Relaxed point defects in BaSrSn2Se3S (P21)

Each is one defect in a periodic cell, named by the atoms that it adds and removes. Nearby atoms may have rearranged, and its site needn't be the most stable one. Unless it was free, the lattice is the bulk crystal's, which may come from another functional.

Sb in place of one Se atom (Ba6S6SbSe17Sn12Sr6, charge -1), relaxed in r2SCAN:
48
Lattice="-0.3725 8.4416 6.2695 9.1456 0 6.3282 9.8905 8.4416 -6.2107" pbc="T T T"
S 12.277 7.904 -3.152
Sn 8.896 10.276 -2.91
Se 7.169 8.16 -2.717
Se 10.036 5.675 -0.521
Se 10.018 14.147 -0.542
Sn 2.565 3.944 -0.175
Se 4.472 5.866 -0.087
Ba 11.743 8.332 -0.025
Sn 12.068 12.381 -0.046
Ba 7.227 4.127 0.135
Sn 7.127 8.22 0.193
Sn 16.584 8.172 0.242
Se 14.542 10.008 0.197
Ba 7.198 12.627 0.153
Se 9.078 10.104 0.611
Se 2.272 3.852 2.629
Se 11.863 12.385 2.697
Se 11.893 3.776 2.752
Sn 10.066 14.445 3.042
Sr 4.534 5.884 3.064
Sr 14.037 5.944 3.128
Sn 9.768 6.211 3.089
S 2.377 7.869 3.057
S 11.803 7.937 3.135
Sr 14.144 14.428 3.114
Sr 4.526 1.696 3.238
S 6.688 3.693 3.247
Sr 4.604 10.124 3.228
S 6.666 12.204 3.24
Sr 14.005 10.164 3.314
Sn 8.669 10.437 3.337
S 16.181 12.153 3.308
Sn 8.58 1.865 3.394
Sb 7.201 7.938 3.522
Se 9.648 5.707 5.795
Se 4.083 5.861 6.168
Ba 1.86 8.367 6.164
Ba 11.377 8.386 6.248
Se 13.603 14.307 6.247
Sn 11.727 12.34 6.334
Ba 6.826 4.159 6.418
Sn 6.766 8.111 6.433
Se 4.707 9.96 6.38
Se 14.214 10.013 6.443
Se 8.64 1.579 6.934
Se 8.654 9.996 6.992
Sn 9.683 5.998 9.277
Se 6.482 8.162 9.945

Sb in place of one Se atom (Ba6S6SbSe17Sn12Sr6, charge +1), loosely relaxed in r2SCAN:
48
Lattice="-0.3725 8.4416 6.2695 9.1456 0 6.3282 9.8905 8.4416 -6.2107" pbc="T T T"
S 12.206 7.883 -3.109
Sn 8.82 10.293 -2.822
Se 7.135 8.106 -2.736
Se 10.074 5.685 -0.534
Se 10.053 14.149 -0.547
Sn 2.583 3.95 -0.108
Se 9.188 10.094 -0.128
Se 4.528 5.856 0.004
Sn 7.188 8.218 0.002
Sn 16.651 8.18 0.037
Ba 11.859 8.269 0.026
Sn 12.093 12.369 -0.049
Se 14.647 10.008 0.235
Ba 7.241 4.332 0.312
Ba 7.282 12.585 0.277
Se 2.235 3.94 2.648
Se 11.71 12.275 2.688
Se 11.85 3.904 2.798
Sn 10.003 14.445 3.04
Sn 10.065 6.004 3.052
S 2.44 7.917 3.131
Sr 4.548 5.945 3.176
Sr 14.096 5.939 3.195
S 11.883 7.887 3.157
Sr 13.971 14.289 3.194
Sr 4.31 1.725 3.303
Sn 8.126 1.751 3.276
Sr 4.522 10.154 3.306
S 6.563 3.686 3.397
Sr 13.98 10.153 3.363
S 6.701 12.14 3.44
S 16.143 12.147 3.47
Se 6.909 8.152 3.626
Sn 8.436 10.344 3.887
Se 9.662 5.71 5.74
Se 8.825 1.638 5.764
Ba 1.988 8.282 6.219
Se 4.161 5.826 6.282
Ba 11.584 8.199 6.269
Sn 11.73 12.358 6.315
Se 13.707 14.302 6.33
Sn 6.766 8.229 6.38
Se 14.288 10.019 6.521
Se 4.727 10.068 6.468
Ba 6.911 4.144 6.573
Sb 8.986 10.212 6.956
Sn 9.696 6.096 9.308
Se 6.221 8.047 9.763

Sb in place of one Se atom (Ba6S6SbSe17Sn12Sr6, charge +3), loosely relaxed in r2SCAN:
48
Lattice="-0.3725 8.4416 6.2695 9.1456 0 6.3282 9.8905 8.4416 -6.2107" pbc="T T T"
S 12.306 7.894 -3.121
Se 7.153 8.093 -3.007
Sn 8.949 10.279 -2.918
Se 9.958 5.701 -0.629
Se 10.006 14.102 -0.564
Sn 6.856 7.963 -0.167
Se 4.418 5.899 -0.072
Ba 11.787 8.304 -0.054
Sn 2.569 3.902 -0.031
Sn 12.129 12.393 -0.044
Se 14.564 10.005 0.147
Ba 7.142 4.198 0.219
Ba 7.289 12.427 0.211
Sn 16.588 8.209 0.336
Se 8.875 9.531 1.114
Se 11.443 4.079 2.642
Se 2.254 3.876 2.667
Se 11.804 12.354 2.718
Sn 10.079 14.533 2.944
Sb 7.864 7.946 2.969
Sr 4.513 5.899 3.102
Sr 14.103 5.92 3.131
S 2.413 7.942 3.109
Sr 4.512 1.699 3.215
S 11.937 7.94 3.173
Sr 14.132 14.373 3.184
S 6.685 3.741 3.287
Sr 14.043 10.196 3.264
Sr 4.287 10.278 3.25
S 6.617 12.044 3.334
Sn 8.571 1.949 3.367
Sn 10.165 6.251 3.358
S 16.257 12.115 3.361
Sn 8.858 10.826 3.774
Se 9.633 5.725 5.843
Se 4.116 5.877 6.213
Ba 1.859 8.296 6.22
Sn 11.629 12.448 6.155
Ba 11.373 8.414 6.342
Se 4.677 10.024 6.342
Se 13.656 14.21 6.291
Se 14.207 9.942 6.448
Ba 6.803 4.115 6.467
Sn 6.71 8.252 6.723
Se 8.668 10.13 6.897
Se 8.693 1.594 6.974
Sn 9.668 6.043 9.317
Se 6.506 8.149 9.505

Sb in place of one Se atom (Ba6S6SbSe17Sn12Sr6, atomic moments summing to 0.6 μB), loosely relaxed in r2SCAN:
48
Lattice="-0.3725 8.4416 6.2695 9.1456 0 6.3282 9.8905 8.4416 -6.2107" pbc="T T T"
S 12.289 7.898 -3.138
Se 7.156 8.07 -2.982
Sn 8.9 10.241 -2.928
Se 10.035 5.694 -0.5
Se 10.028 14.168 -0.514
Sn 2.55 3.96 -0.099
Se 4.457 5.883 -0.053
Ba 11.759 8.336 -0.023
Sn 12.093 12.414 -0.009
Ba 7.214 4.194 0.142
Se 14.562 10.022 0.162
Ba 7.214 12.651 0.159
Sn 16.57 8.201 0.434
Sn 7.129 8.312 0.407
Se 9.114 10.145 0.622
Se 2.235 3.826 2.659
Se 11.828 3.772 2.725
Se 11.846 12.353 2.721
Sr 4.494 5.846 3.092
Sn 9.879 6.155 3.124
S 2.388 7.879 3.079
Sn 10.079 14.454 3.057
Sr 4.529 1.681 3.219
S 6.689 3.678 3.249
Sr 14.01 5.904 3.157
S 11.815 7.926 3.153
Sr 4.569 10.126 3.221
S 6.665 12.162 3.248
Sr 14.113 14.378 3.162
Sr 14.024 10.141 3.291
Sn 8.674 10.44 3.348
S 16.213 12.115 3.315
Sn 8.577 1.867 3.357
Sb 7.234 7.835 3.438
Se 9.637 5.733 5.812
Se 4.12 5.9 6.215
Ba 1.87 8.369 6.184
Ba 11.39 8.393 6.275
Sn 11.724 12.368 6.31
Se 13.619 14.321 6.286
Ba 6.832 4.157 6.412
Se 4.703 10.026 6.359
Se 14.233 10.034 6.437
Sn 6.743 8.248 6.65
Se 8.663 1.601 6.922
Se 8.694 10.094 6.939
Sn 9.68 6.012 9.317
Se 6.484 8.103 9.593

Sb in place of one Se atom (Ba6S6SbSe17Sn12Sr6, charge +2, atomic moments summing to 0.5 μB), loosely relaxed in r2SCAN:
48
Lattice="-0.3725 8.4416 6.2695 9.1456 0 6.3282 9.8905 8.4416 -6.2107" pbc="T T T"
S 12.312 7.876 -3.125
Se 7.171 8.075 -2.992
Sn 8.949 10.267 -2.859
Se 10.012 5.666 -0.563
Se 10.034 14.103 -0.535
Sn 2.531 3.942 -0.084
Sn 12.165 12.407 -0.054
Se 4.402 5.923 -0.042
Sn 6.87 8.022 -0.015
Ba 11.771 8.311 -0.033
Se 14.597 9.979 0.144
Ba 7.133 4.262 0.227
Ba 7.286 12.464 0.203
Sn 16.597 8.177 0.483
Se 8.863 9.619 1.122
Se 2.259 3.867 2.654
Se 11.716 3.875 2.699
Se 11.863 12.35 2.681
Sn 10.113 14.483 2.99
Sr 4.509 5.892 3.108
Sn 10.042 6.146 3.134
S 2.402 7.91 3.082
S 11.884 7.902 3.145
Sb 7.729 8.192 3.109
Sr 4.508 1.681 3.201
Sr 14.045 5.906 3.158
Sr 4.445 10.186 3.203
Sr 14.154 14.364 3.193
Sn 8.561 1.915 3.326
S 6.668 3.715 3.278
Sr 14.021 10.145 3.252
S 6.624 12.169 3.332
S 16.245 12.087 3.355
Sn 8.839 10.948 3.807
Se 9.607 5.712 5.746
Se 4.16 5.903 6.216
Ba 1.872 8.318 6.194
Sn 11.708 12.387 6.249
Ba 11.33 8.373 6.274
Se 4.661 10.088 6.315
Se 13.677 14.241 6.301
Se 14.188 9.967 6.409
Ba 6.839 4.107 6.459
Sn 6.694 8.314 6.583
Se 8.669 10.193 6.867
Se 8.701 1.581 7.039
Sn 9.678 6.018 9.316
Se 6.511 8.13 9.319
